Relaxed point defects in Ga2SbAs (P-4m2)

Each is one defect in a periodic cell, named by the atoms that it adds and removes. Nearby atoms may have rearranged, and its site needn't be the most stable one. Unless it was free, the lattice is the bulk crystal's, which may come from another functional.

Ge in place of one Ga atom (As24Ga47GeSb24, charge +1), relaxed in r2SCAN+rVV10:
96
Lattice="0 8.3137 11.7597 8.3137 -12.4706 0 8.3137 12.4706 0" pbc="T T T"
Sb 4.155 -4.155 0
Sb 8.312 -4.169 0
Sb 12.469 -4.155 0
Sb 4.165 -0.006 0.002
Sb 8.312 -0.005 0.001
Sb 12.46 -0.005 0.003
Sb 4.165 4.17 0.002
Sb 8.312 4.162 0.004
Sb 12.46 4.169 0.001
Sb 8.311 8.325 0.003
Ga 4.175 2.081 1.543
Ga 12.462 2.082 1.546
Ge 8.318 -10.393 1.551
Ga 8.317 -6.222 1.603
Ga 4.162 -2.083 1.57
Ga 8.317 -2.085 1.569
Ga 12.471 -2.082 1.57
Ga 8.318 2.078 1.564
Ga 4.166 6.244 1.573
Ga 8.317 6.24 1.573
Ga 12.469 6.243 1.572
Ga 8.316 10.381 1.601
As 6.23 -6.229 2.944
As 10.401 -6.228 2.944
As 6.238 -2.083 2.938
As 10.394 -2.082 2.939
As 2.08 2.076 2.947
As 6.235 2.075 2.947
As 10.399 2.075 2.948
As 6.239 6.23 2.943
As 10.394 6.23 2.943
As 6.231 10.378 2.944
As 10.401 10.378 2.944
As 14.554 2.077 2.95
Ga 6.234 -4.153 4.31
Ga 10.392 -4.152 4.311
Ga 2.063 -0.031 4.311
Ga 6.236 -0.009 4.302
Ga 10.388 -0.008 4.304
Ga 14.563 -0.031 4.312
Ga 2.062 4.18 4.314
Ga 6.238 4.152 4.308
Ga 10.389 4.153 4.308
Ga 14.564 4.18 4.315
Ga 6.236 8.298 4.312
Ga 10.391 8.299 4.312
Sb 8.312 -4.157 5.882
Sb 4.155 0.009 5.871
Sb 8.311 0.004 5.881
Sb 12.469 0.01 5.872
Sb 4.153 4.154 5.878
Sb 8.312 4.156 5.886
Sb 12.47 4.154 5.878
Sb 4.155 8.314 5.881
Sb 8.312 8.313 5.884
Sb 12.47 8.313 5.882
Sb 8.312 12.471 5.894
Sb 8.312 16.633 5.899
Ga 8.317 -2.077 7.441
Ga 4.173 10.395 7.439
Ga 12.461 10.394 7.44
Ga 8.317 -6.224 7.46
Ga 4.16 2.078 7.451
Ga 8.317 2.078 7.45
Ga 12.474 2.078 7.451
Ga 4.159 6.238 7.45
Ga 8.317 6.234 7.451
Ga 12.477 6.237 7.45
Ga 8.317 10.386 7.454
Ga 8.317 14.551 7.459
As 6.234 -2.076 8.806
As 10.398 -2.076 8.806
As 6.242 2.07 8.825
As 10.39 2.07 8.825
As 2.079 6.238 8.829
As 6.238 6.225 8.82
As 10.396 6.224 8.82
As 14.554 6.239 8.83
As 6.238 10.389 8.822
As 10.394 10.387 8.822
As 6.236 14.549 8.823
As 10.396 14.548 8.823
Ga 6.209 -0.017 10.177
Ga 10.419 -0.017 10.176
Ga 6.234 4.147 10.187
Ga 10.392 4.148 10.187
Ga 2.077 4.154 10.189
Ga 14.549 4.154 10.188
Ga 2.109 8.33 10.174
Ga 6.241 8.304 10.179
Ga 10.386 8.303 10.179
Ga 14.518 8.33 10.175
Ga 6.243 12.466 10.182
Ga 10.384 12.465 10.181
Sb 8.313 20.76 11.746
Sb 8.313 0.028 11.751

Ge in place of one Ga atom (As12Ga23GeSb12, charge +1), loosely relaxed in HSE06:
48
Lattice="-4.1569 -8.3137 -5.8799 4.1569 -8.3137 5.8799 -8.3137 4.1569 5.8799" pbc="T T T"
Sb -4.152 -8.314 -5.87
As -2.073 -10.393 -2.93
As -6.222 -6.221 -2.928
As -2.086 -6.222 -2.929
Ga -2.1 -12.477 -1.57
Ga -6.217 -8.326 -1.559
Ga -2.094 -8.327 -1.56
Ga -6.209 -4.121 -1.558
Ga -2.094 -4.115 -1.557
Sb -4.16 -12.45 0.014
Sb 0 -12.447 0.015
Sb -8.312 -8.293 -0.006
Sb -4.154 -8.301 0.022
Sb -0.003 -8.299 -0.001
Sb -8.302 -4.153 0.006
Sb -4.154 -4.144 0.03
Sb -0.002 -4.141 -0.001
Ga -8.307 -2.06 1.544
Ge 0.001 -14.534 1.561
Ga -4.154 -10.379 1.581
Ga -0.002 -10.359 1.602
Ga -8.312 -6.23 1.572
Ga -4.163 -6.227 1.59
Ga -0.014 -6.221 1.569
Ga -4.17 -2.062 1.585
Ga -0.009 -2.084 1.602
As -6.239 -10.374 2.94
As -2.079 -10.372 2.956
As 2.086 -10.361 2.957
As -6.246 -6.225 2.957
As -2.08 -6.223 2.951
As -6.252 -2.062 2.953
As -2.088 -2.075 2.954
Ga -6.209 -12.437 4.305
Ga -6.215 -8.311 4.308
Ga -2.075 -8.292 4.316
Ga 2.058 -8.272 4.312
Ga -2.082 -4.152 4.318
Ga -6.236 -4.142 4.313
Ga -6.236 0.018 4.309
Sb -4.153 -8.284 5.891
Sb -0.004 -8.304 5.898
Sb -4.16 -4.137 5.886
Ga -0.01 -6.217 7.438
Ga -4.156 -2.057 7.439
Ga -4.154 -6.206 7.454
As -2.08 -6.212 8.836
As -6.236 -2.06 8.812

Ge in place of one Ga atom (As12Ga23GeSb12, atomic moments summing to 0.5 μB), relaxed in HSE06:
48
Lattice="-4.1569 -8.3137 -5.8799 4.1569 -8.3137 5.8799 -8.3137 4.1569 5.8799" pbc="T T T"
As -2.06 -10.378 -2.914
As -6.349 -6.225 -2.925
Ga -2.074 -12.47 -1.558
Ga -6.254 -8.307 -1.567
Ga -2.067 -8.3 -1.56
Ga -6.256 -4.144 -1.564
Ga -2.072 -4.137 -1.565
Sb -4.159 -12.463 0.01
Sb -8.324 -8.299 0.011
Sb -4.163 -8.292 -0.005
Sb 0.01 -8.306 0.013
Sb -8.322 -4.136 0.015
Sb -4.159 -4.145 -0.007
Sb 0.005 -4.133 0.011
Ga -4.169 -10.374 1.559
Ga -0.017 -10.384 1.59
Ga -8.312 -6.219 1.574
Ga -4.161 -6.216 1.567
Ga -0.006 -6.218 1.57
Ga -8.238 -2.055 1.562
Ga -4.124 -2.068 1.566
Ga 0.025 -2.054 1.588
Ge 0.012 -14.53 1.659
As -6.244 -10.378 2.936
As -2.101 -10.381 2.947
As -6.233 -6.215 2.947
As -2.083 -6.22 2.943
As -6.178 -2.065 2.948
As -2.058 -2.067 2.944
As 2.056 -10.373 2.96
As 2.076 -6.218 2.952
As -10.268 -2.065 2.965
Ga -6.234 -12.444 4.302
Ga -6.224 -8.308 4.298
Ga -2.082 -8.298 4.31
Ga 2.075 -8.282 4.32
Ga -6.226 -4.139 4.308
Ga -2.076 -4.145 4.311
Ga -6.239 0.012 4.306
Sb -8.298 -12.437 5.895
Sb -8.294 -8.313 5.895
Sb -4.159 -8.292 5.887
Sb -0.004 -8.299 5.885
Sb -4.156 -4.144 5.891
Ga -4.172 -2.064 7.448
Ga -4.203 -6.219 7.455
Ga -0.085 -6.227 7.451
As -2.136 -6.223 8.837

Ge in place of one Ga atom (As12Ga23GeSb12, charge -1), relaxed in HSE06:
48
Lattice="-4.1569 -8.3137 -5.8799 4.1569 -8.3137 5.8799 -8.3137 4.1569 5.8799" pbc="T T T"
As -6.342 -6.261 -2.944
Ga -2.105 -12.517 -1.629
Ga -2.053 -8.367 -1.579
Ga -6.235 -8.342 -1.589
Ga -6.278 -4.178 -1.55
Ga -2.042 -4.189 -1.537
Sb -4.148 -8.32 -0.015
Sb -8.37 -4.168 -0.003
Sb -4.156 -4.149 0.009
Sb -0.022 -16.297 0.138
Ga -4.172 -10.406 1.55
Ga -0.004 -10.395 1.513
Ga 0.019 -1.907 1.462
Ga -8.309 -6.242 1.561
Ga -4.148 -6.236 1.554
Ga 0.012 -6.188 1.55
Ga -8.276 -2.103 1.556
Ga -4.136 -2.075 1.577
Ge -0.005 -13.433 2.369
As -6.239 -10.451 2.929
As -2.086 -10.422 2.912
As 2.063 -10.44 2.936
As -10.396 -6.258 2.911
As -6.226 -6.265 2.931
As 2.068 -6.301 2.938
As -2.069 -6.247 2.93
As -6.21 -2.104 2.941
As -2.041 -2.084 2.911
As -10.31 -2.121 2.961
Ga -6.214 -8.366 4.274
Ga -2.072 -8.343 4.278
Ga -6.226 -4.184 4.302
Ga -2.07 -4.159 4.283
Ga -6.229 -0.019 4.303
Ga -6.369 -12.513 4.364
Ga 2.18 -8.38 4.358
Sb -8.332 -8.314 5.791
Sb 0.011 -8.341 5.845
Sb -4.145 -8.336 5.865
Sb -4.146 -4.177 5.875
Sb 0 -4.175 5.866
Sb -8.303 -4.119 5.879
Sb -4.142 -0.016 5.879
Sb -8.279 0.076 5.907
Ga -4.183 -6.262 7.447
Ga -0.078 -6.268 7.413
Ga -4.169 -2.095 7.445
As -2.116 -6.257 8.822

Se in place of one As atom (As11Ga24Sb12Se, charge -1), loosely relaxed in r2SCAN+rVV10:
48
Lattice="-4.1569 -8.3137 -5.8799 4.1569 -8.3137 5.8799 -8.3137 4.1569 5.8799" pbc="T T T"
Sb -4.133 -8.292 -5.822
As -6.405 -6.213 -2.873
Ga -1.935 -12.413 -1.591
Ga -6.259 -8.295 -1.581
Ga -2.006 -8.291 -1.586
Ga -2.022 -4.189 -1.571
Ga -6.251 -4.131 -1.599
Sb -4.066 -12.514 -0.008
Sb -4.127 -8.274 -0.038
Sb -8.295 -4.118 0.026
Sb -4.139 -4.141 -0.037
Sb -8.298 -8.302 0.056
Sb 0.026 -4.203 0.068
Ga -1.597 -14.605 0.598
Ga -0.051 -10.51 1.504
Ga -4.158 -10.393 1.514
Ga -4.106 -2.036 1.534
Ga 0.058 -6.291 1.627
Ga -8.285 -6.19 1.584
Ga -4.124 -6.209 1.558
Ga -8.203 -2.054 1.6
Ga 0.014 -2.068 1.564
As 2.021 -10.52 2.882
As -6.212 -10.365 2.926
As -2.086 -10.381 2.906
As -10.374 -6.154 2.909
As -6.188 -6.203 2.937
As -2.047 -6.242 2.947
Se -10.329 -2.077 2.882
As 2.107 -6.284 3.032
As -6.152 -2.053 2.969
As -2.055 -2.078 2.951
Ga -6.251 -12.406 4.347
Ga 2.173 -8.488 4.254
Ga -6.191 -8.287 4.297
Ga -2.004 -8.328 4.307
Ga -2.016 -4.158 4.316
Ga -6.179 -4.142 4.321
Ga -6.231 0.019 4.36
Sb -8.207 -8.47 5.922
Sb -4.097 -8.315 5.865
Sb 0.088 -8.217 5.893
Sb -8.256 -4.2 5.915
Sb -4.1 -4.147 5.903
Ga -4.215 -6.254 7.441
Ga -4.178 -2.078 7.499
Ga -0.214 -6.2 7.583
As -2.244 -6.208 8.914

Se in place of one As atom (As23Ga48Sb24Se, charge +1), relaxed in r2SCAN+rVV10:
96
Lattice="0 8.3137 11.7597 8.3137 -12.4706 0 8.3137 12.4706 0" pbc="T T T"
Sb 4.147 -0.017 -0.001
Sb 8.313 0.003 -0.001
Sb 12.466 0.002 0
Sb 4.148 4.179 0
Sb 8.314 4.163 0
Sb 12.466 4.162 0.002
Sb 8.312 8.312 0
Ga 8.215 -10.388 1.516
Ga 4.256 2.08 1.518
Ga 8.306 -6.221 1.572
Ga 4.174 -2.09 1.571
Ga 8.32 -2.075 1.567
Ga 12.471 -2.075 1.567
Ga 8.326 2.082 1.558
Ga 12.463 2.081 1.56
Ga 8.32 6.238 1.57
Ga 12.47 6.238 1.569
Ga 4.173 6.252 1.571
Ga 8.304 10.384 1.569
As 6.232 -6.23 2.939
As 10.395 -6.217 2.923
As 6.244 -2.086 2.94
As 10.395 -2.08 2.938
Se 2.082 2.078 2.939
As 10.393 2.076 2.944
As 6.242 6.24 2.94
As 10.394 6.233 2.941
As 6.232 10.385 2.94
As 10.394 10.37 2.92
As 6.26 2.077 2.962
As 14.528 2.079 2.963
Ga 6.234 -4.16 4.31
Ga 10.391 -4.149 4.313
Ga 6.25 -0.018 4.302
Ga 10.39 -0.006 4.303
Ga 14.53 -0.017 4.301
Ga 6.253 4.168 4.303
Ga 10.389 4.154 4.305
Ga 14.528 4.172 4.303
Ga 6.234 8.311 4.31
Ga 10.391 8.3 4.313
Ga 2.077 4.254 4.366
Ga 10.393 12.364 4.365
Sb 8.311 -4.154 5.883
Sb 4.18 0.014 5.884
Sb 8.318 0.002 5.885
Sb 12.461 0.005 5.885
Sb 4.18 4.151 5.884
Sb 8.317 4.16 5.889
Sb 12.46 4.161 5.887
Sb 16.6 4.152 5.882
Sb 4.155 8.317 5.883
Sb 8.311 8.318 5.883
Sb 12.469 8.316 5.884
Sb 8.286 12.483 5.88
Ga 8.314 -2.076 7.45
Ga 4.162 10.395 7.449
Ga 8.32 10.392 7.45
Ga 12.47 10.392 7.45
Ga 8.318 -6.229 7.451
Ga 4.158 2.082 7.464
Ga 8.316 2.079 7.451
Ga 12.473 2.081 7.451
Ga 4.159 6.242 7.452
Ga 8.317 6.24 7.452
Ga 12.471 6.239 7.453
Ga 8.316 14.551 7.461
As 6.236 -2.079 8.819
As 10.394 -2.081 8.814
As 6.241 2.074 8.826
As 10.394 2.076 8.821
As 2.08 6.231 8.819
As 6.235 6.234 8.821
As 10.393 6.235 8.822
As 14.553 6.232 8.821
As 6.237 10.392 8.819
As 10.394 10.392 8.82
As 6.233 14.546 8.825
As 10.392 14.547 8.824
Ga 6.228 -0.009 10.186
Ga 10.393 -0.008 10.173
Ga 2.077 4.154 10.186
Ga 6.234 4.154 10.185
Ga 10.39 4.154 10.184
Ga 14.549 4.154 10.186
Ga 2.079 8.313 10.172
Ga 6.239 8.314 10.184
Ga 10.391 8.311 10.182
Ga 14.542 8.312 10.182
Ga 6.239 12.463 10.185
Ga 10.391 12.464 10.183
Sb 8.321 0.023 11.758
Sb 4.154 4.155 11.758
Sb 8.312 4.164 11.758
Sb 12.468 4.165 11.757
Sb 0.005 8.301 11.757

Se in place of one As atom (As11Ga24Sb12Se, atomic moments summing to 0.5 μB), relaxed in HSE06:
48
Lattice="-4.1569 -8.3137 -5.8799 4.1569 -8.3137 5.8799 -8.3137 4.1569 5.8799" pbc="T T T"
As -6.241 -6.236 -2.921
Ga -2.085 -12.49 -1.592
Ga -2.081 -8.414 -1.568
Ga -6.235 -8.327 -1.575
Ga -6.231 -4.144 -1.572
Ga -2.086 -4.065 -1.565
Sb -4.145 -12.469 0.004
Sb -0.007 -12.448 0.002
Sb -4.153 -8.311 0
Sb -0.004 -8.31 0.006
Sb -8.325 -4.173 -0.007
Sb -4.155 -4.16 0.011
Sb -0.007 -4.164 0.007
Sb -0.007 -0.019 0.005
Ga -0.092 -14.546 1.504
Ga -8.233 -2.077 1.508
Ga -4.153 -10.392 1.565
Ga -0.005 -10.381 1.573
Ga -8.304 -6.248 1.561
Ga -4.144 -6.24 1.573
Ga 0 -6.238 1.573
Ga -4.151 -2.075 1.567
Ga -0.008 -2.091 1.569
As -6.24 -10.392 2.934
As -2.077 -10.387 2.943
As -10.379 -6.273 2.921
As -6.232 -6.242 2.939
As -2.071 -6.235 2.945
Se -10.379 -2.079 2.931
As -2.073 -2.087 2.943
As -6.23 -2.081 2.961
Ga -6.253 -12.463 4.298
Ga -6.25 -8.322 4.299
Ga -2.072 -8.313 4.309
Ga 2.072 -8.3 4.292
Ga -6.245 -4.172 4.31
Ga -2.073 -4.16 4.309
Ga -6.249 0.011 4.31
Sb -4.165 -8.296 5.873
Sb 0.011 -8.314 5.886
Sb -4.157 -4.156 5.875
Sb -4.16 -0.005 5.873
Ga -4.148 -6.224 7.446
Ga 0 -6.233 7.442
Ga -4.164 -2.08 7.44
As -6.221 -6.205 8.807
As -2.078 -6.232 8.822
As -6.223 -2.082 8.819

Se in place of one As atom (As11Ga24Sb12Se, charge -1), loosely relaxed in HSE06:
48
Lattice="-4.1569 -8.3137 -5.8799 4.1569 -8.3137 5.8799 -8.3137 4.1569 5.8799" pbc="T T T"
As -6.394 -6.22 -2.877
Ga -1.969 -12.391 -1.591
Ga -6.245 -8.302 -1.576
Ga -1.999 -8.286 -1.577
Ga -2.02 -4.187 -1.564
Ga -6.248 -4.139 -1.588
Sb -4.084 -12.515 0.002
Sb -8.298 -8.321 0.043
Sb -4.122 -8.284 -0.039
Sb -12.437 -4.143 0.024
Sb -8.302 -4.129 0.024
Sb -4.137 -4.15 -0.029
Sb 0.026 -4.179 0.066
Ga -1.52 -14.573 0.609
Ga -0.042 -10.465 1.522
Ga -4.153 -10.392 1.516
Ga -4.107 -2.045 1.534
Ga 0.051 -6.264 1.627
Ga -8.285 -6.211 1.566
Ga -4.125 -6.217 1.555
Ga -8.207 -2.065 1.598
Ga 0.017 -2.049 1.56
As 2.028 -10.511 2.885
As -6.216 -10.379 2.921
As -2.088 -10.384 2.918
As -10.367 -6.15 2.909
As -6.196 -6.226 2.934
Se -10.323 -2.072 2.894
As -2.053 -2.079 2.945
As 2.097 -6.271 3.035
As -2.058 -6.244 2.954
As -6.157 -2.071 2.967
Ga -6.244 -12.428 4.332
Ga 2.158 -8.459 4.273
Ga -6.198 -8.307 4.3
Ga -2.012 -8.325 4.319
Ga -6.19 -4.16 4.318
Ga -2.024 -4.157 4.323
Ga -6.229 0.006 4.354
Sb -8.231 -8.399 5.907
Sb -4.108 -8.323 5.875
Sb 0.08 -8.239 5.897
Sb -8.262 -4.171 5.915
Sb -4.118 -4.156 5.9
Ga -4.213 -6.254 7.446
Ga -4.185 -2.086 7.496
Ga -0.185 -6.217 7.565
As -2.224 -6.223 8.902

S in place of one Sb atom (As12Ga24SSb11, charge -1), loosely relaxed in r2SCAN+rVV10:
48
Lattice="-4.1569 -8.3137 -5.8799 4.1569 -8.3137 5.8799 -8.3137 4.1569 5.8799" pbc="T T T"
S -4.223 -8.281 -5.238
Ga -4.2 -6.272 -4.102
As -2.049 -10.376 -2.852
As -6.325 -6.197 -2.871
As -2.071 -6.208 -2.85
Ga -6.284 -8.293 -1.555
Ga -2.034 -12.473 -1.52
Ga -2.061 -8.293 -1.502
Ga -6.466 -4.13 -1.488
Ga -2.138 -4.133 -1.493
Sb -8.752 -4.153 -0.138
Sb -4.14 -12.497 0.034
Sb -4.183 -8.31 0.022
Sb -4.29 -4.131 0.028
Sb 0.03 -8.302 0.068
Sb -0.022 -4.023 0.059
Ga -8.395 -6.167 1.499
Ga -8.413 -2.129 1.495
Ga -4.195 -1.998 1.531
Ga -4.129 -10.399 1.586
Ga 0.035 -10.441 1.61
Ga -4.176 -6.222 1.595
Ga 0.033 -6.172 1.616
Ga -0.031 -1.975 1.762
As -6.261 -10.379 2.875
As -6.299 -6.23 2.91
As -6.313 -2.092 2.884
As -2.059 -10.406 2.965
As -2.068 -6.237 2.957
As -2.155 -2.084 3.003
Ga -6.931 -12.513 4.034
Ga -6.224 -8.335 4.247
Ga 2.938 -8.329 4.162
Ga -6.329 -0.01 4.235
Ga -1.886 -8.327 4.337
Ga -6.254 -4.156 4.279
Ga -2.084 -4.175 4.343
Sb 0.375 -8.349 5.722
Sb -4.087 -8.374 5.77
Sb -4.245 0.041 5.824
Sb -8.249 -8.417 5.928
Sb -4.184 -4.175 5.891
Ga -4.187 -6.351 7.363
Ga 0.009 -6.357 7.37
Ga -4.17 -2.014 7.38
As -2.105 -6.314 8.703
As -6.172 -6.264 8.853
As -6.16 -2.046 8.852

S in place of one Sb atom (As24Ga48SSb23, charge +1), relaxed in r2SCAN+rVV10:
96
Lattice="0 8.3137 11.7597 8.3137 -12.4706 0 8.3137 12.4706 0" pbc="T T T"
Sb 4.153 -4.15 0.001
Sb 12.46 -4.149 0.003
Sb 4.119 0.008 0.019
Sb 8.306 0.01 0.006
Sb 12.492 0.008 0.022
Sb 4.152 4.164 0.006
Sb 8.306 4.193 0.006
Sb 12.46 4.166 0.005
Ga 8.312 -10.481 1.508
Ga 8.311 10.482 1.502
Ga 8.312 -6.272 1.57
Ga 4.165 -2.077 1.572
Ga 8.312 -2.086 1.56
Ga 12.457 -2.077 1.574
Ga 4.167 2.089 1.576
Ga 8.312 2.102 1.576
Ga 12.457 2.092 1.577
Ga 4.157 6.243 1.57
Ga 12.469 6.242 1.572
Ga 8.309 6.286 1.575
As 6.235 -6.242 2.935
As 10.387 -6.242 2.932
As 6.238 -2.079 2.94
As 10.381 -2.079 2.941
As 2.066 2.027 2.913
As 14.556 2.028 2.912
As 6.232 6.252 2.94
As 10.388 6.251 2.937
As 6.243 10.44 2.906
As 10.377 10.44 2.905
As 6.232 2.091 2.956
As 10.388 2.09 2.955
Ga 6.228 -4.162 4.3
Ga 10.386 -4.164 4.3
Ga 2.084 -0.01 4.334
Ga 6.229 -0.002 4.306
Ga 10.383 -0.002 4.307
Ga 14.533 -0.008 4.335
Ga 2.046 4.138 4.272
Ga 14.564 4.137 4.275
Ga 6.22 4.177 4.318
Ga 10.389 4.176 4.316
Ga 6.256 8.339 4.283
Ga 10.36 8.338 4.279
Sb 8.306 -4.153 5.873
Sb 4.17 -0.01 5.91
Sb 8.305 0.007 5.885
Sb 12.443 -0.007 5.906
Sb 4.118 4.165 5.876
Sb 8.305 4.169 5.884
Sb 12.488 4.164 5.875
Sb 16.618 4.156 5.876
Sb 4.16 8.331 5.862
Sb 8.307 8.326 5.883
Sb 12.452 8.332 5.86
Sb 8.307 12.475 5.891
Ga 8.313 -6.228 7.434
Ga 8.313 -2.078 7.44
Ga 4.155 2.088 7.449
Ga 8.312 2.087 7.449
Ga 12.469 2.088 7.449
Ga 8.31 6.243 7.448
Ga 12.485 6.263 7.45
Ga 4.136 6.261 7.451
Ga 4.139 10.37 7.476
Ga 8.314 10.396 7.455
Ga 12.49 10.368 7.481
Ga 8.314 14.555 7.454
As 6.232 2.085 8.817
As 10.389 2.085 8.818
As 6.224 6.237 8.816
As 10.394 6.236 8.814
As 2.038 6.255 8.848
As 14.583 6.26 8.845
As 6.231 10.396 8.826
As 10.394 10.394 8.827
As 6.232 14.549 8.819
As 10.391 14.549 8.822
As 6.276 -2.091 8.861
As 10.351 -2.09 8.856
Ga 6.22 0.012 10.183
Ga 10.397 0.011 10.183
Ga 2.082 4.152 10.18
Ga 6.23 4.159 10.182
Ga 10.386 4.16 10.182
Ga 14.528 4.155 10.174
Ga 6.213 8.314 10.175
Ga 10.403 8.313 10.176
Ga 6.231 12.472 10.188
Ga 10.384 12.472 10.189
Ga 1.995 8.316 10.254
Ga 14.62 8.317 10.259
Sb 8.308 -0.052 11.741
Sb 8.302 16.688 11.732
S 8.307 -4.155 11.75
Sb 8.308 4.133 11.756

S in place of one Sb atom (As12Ga24SSb11, charge +1), relaxed in HSE06:
48
Lattice="-4.1569 -8.3137 -5.8799 4.1569 -8.3137 5.8799 -8.3137 4.1569 5.8799" pbc="T T T"
As -6.232 -6.271 -2.969
Ga -2.085 -12.443 -1.588
Ga -6.237 -8.317 -1.565
Ga -2.085 -8.322 -1.554
Ga -6.246 -4.17 -1.599
Ga -2.116 -4.183 -1.597
Sb -4.149 -12.46 0.007
Sb -4.168 -8.324 0.021
Sb -8.345 -4.17 0.005
Sb -4.179 -4.162 0.003
Ga -0.012 -14.615 1.495
Ga -0.008 -2.013 1.492
Ga -4.168 -10.404 1.595
Ga 0.016 -10.395 1.592
Ga -8.301 -6.245 1.567
Ga -4.15 -6.239 1.569
Ga 0.02 -6.233 1.591
Ga -8.305 -2.081 1.557
Ga -4.168 -2.083 1.567
As -2.072 -10.396 2.945
As -10.403 -6.199 2.9
As -6.228 -6.234 2.94
As -2.063 -6.23 2.94
As -10.409 -2.123 2.901
As -6.24 -2.085 2.94
As -2.066 -2.042 2.903
As -6.269 -10.403 2.976
Ga -6.203 -8.305 4.303
Ga -2.028 -8.311 4.299
Ga -6.229 -4.16 4.305
Ga -2.045 -4.141 4.281
Ga -6.239 -0.008 4.297
Ga -6.315 -12.468 4.37
Ga 2.156 -8.308 4.379
Sb -8.296 -8.327 5.857
Sb -4.119 -8.316 5.877
Sb 0.04 -8.299 5.918
Sb -8.301 -4.156 5.886
Sb -4.137 -4.142 5.856
Sb -8.327 0.012 5.854
Sb -4.165 0 5.875
Ga -4.15 -6.225 7.417
Ga -4.151 -2.078 7.433
Ga -0.025 -6.206 7.471
As -6.192 -6.225 8.848
As -2.124 -6.221 8.853
As -6.189 -2.081 8.853
S -4.158 -4.156 11.755

S in place of one Sb atom (As12Ga24SSb11, charge -1), relaxed in HSE06:
48
Lattice="-4.1569 -8.3137 -5.8799 4.1569 -8.3137 5.8799 -8.3137 4.1569 5.8799" pbc="T T T"
S -4.224 -8.283 -5.238
Ga -4.191 -6.277 -4.106
As -2.059 -10.383 -2.854
As -6.315 -6.209 -2.868
As -2.066 -6.206 -2.848
Ga -2.027 -12.478 -1.518
Ga -6.278 -8.301 -1.546
Ga -2.061 -8.295 -1.503
Ga -6.458 -4.134 -1.496
Ga -2.137 -4.129 -1.487
Sb -8.737 -4.15 -0.137
Sb -4.139 -12.489 0.021
Sb -4.176 -8.306 0.021
Sb -4.29 -4.148 0.031
Sb 0.025 -8.306 0.063
Sb -0.027 -4.032 0.069
Ga -8.4 -6.167 1.497
Ga -8.407 -2.126 1.492
Ga -4.189 -1.998 1.517
Ga -4.137 -10.395 1.576
Ga 0.027 -10.439 1.608
Ga -4.175 -6.228 1.599
Ga 0.033 -6.181 1.613
Ga -0.038 -1.979 1.758
As -6.262 -10.374 2.873
As -6.303 -6.224 2.906
As -6.306 -2.088 2.882
As -2.07 -10.405 2.959
As -2.064 -6.238 2.961
As -2.159 -2.088 3.005
Ga -6.915 -12.508 4.035
Ga -6.225 -8.329 4.248
Ga 2.934 -8.332 4.157
Ga -6.333 -0.007 4.244
Ga -1.889 -8.329 4.34
Ga -6.253 -4.15 4.281
Ga -2.091 -4.175 4.349
Sb 0.369 -8.33 5.726
Sb -4.094 -8.37 5.776
Sb -4.246 0.039 5.825
Sb -8.249 -8.413 5.933
Sb -4.191 -4.175 5.896
Ga -4.184 -6.346 7.371
Ga 0.016 -6.34 7.372
Ga -4.174 -2.013 7.38
As -2.099 -6.314 8.705
As -6.179 -6.269 8.848
As -6.166 -2.052 8.851

S in place of one Sb atom (As12Ga24SSb11, atomic moments summing to 0.6 μB), relaxed in HSE06:
48
Lattice="-4.1569 -8.3137 -5.8799 4.1569 -8.3137 5.8799 -8.3137 4.1569 5.8799" pbc="T T T"
As -6.223 -6.267 -2.956
Ga -2.089 -12.437 -1.598
Ga -6.24 -8.318 -1.565
Ga -2.086 -8.319 -1.566
Ga -6.268 -4.166 -1.597
Ga -2.131 -4.189 -1.607
Sb -4.145 -12.462 0.011
Sb -4.161 -8.321 0.02
Sb -8.367 -4.165 0.001
Sb -4.187 -4.161 0.005
Sb -0.019 -4.147 -0.027
Ga -0.021 -14.615 1.493
Ga -0.015 -2.007 1.485
Ga -4.161 -10.4 1.592
Ga 0.022 -10.398 1.594
Ga -8.299 -6.237 1.562
Ga -4.147 -6.236 1.57
Ga 0.024 -6.232 1.587
Ga -8.304 -2.082 1.552
Ga -4.163 -2.084 1.569
As -2.062 -10.397 2.947
As -10.397 -6.196 2.898
As -6.223 -6.232 2.942
As -2.055 -6.229 2.941
As -10.403 -2.12 2.899
As -6.234 -2.09 2.94
As -2.058 -2.045 2.91
As -6.256 -10.398 2.977
Ga -6.207 -8.305 4.303
Ga -2.024 -8.311 4.296
Ga -6.234 -4.161 4.305
Ga -2.053 -4.143 4.283
Ga -6.246 -0.012 4.292
Ga -6.356 -12.469 4.363
Ga 2.147 -8.312 4.365
Sb -8.298 -8.323 5.863
Sb -4.112 -8.317 5.873
Sb 0.048 -8.3 5.923
S 4.143 -8.307 5.888
Sb -8.301 -4.16 5.891
Sb -4.14 -4.147 5.865
Sb -4.168 0 5.879
Ga -4.141 -6.233 7.421
Ga -4.143 -2.077 7.437
Ga -0.016 -6.211 7.472
As -6.178 -6.232 8.852
As -2.109 -6.229 8.853
As -6.178 -2.082 8.858
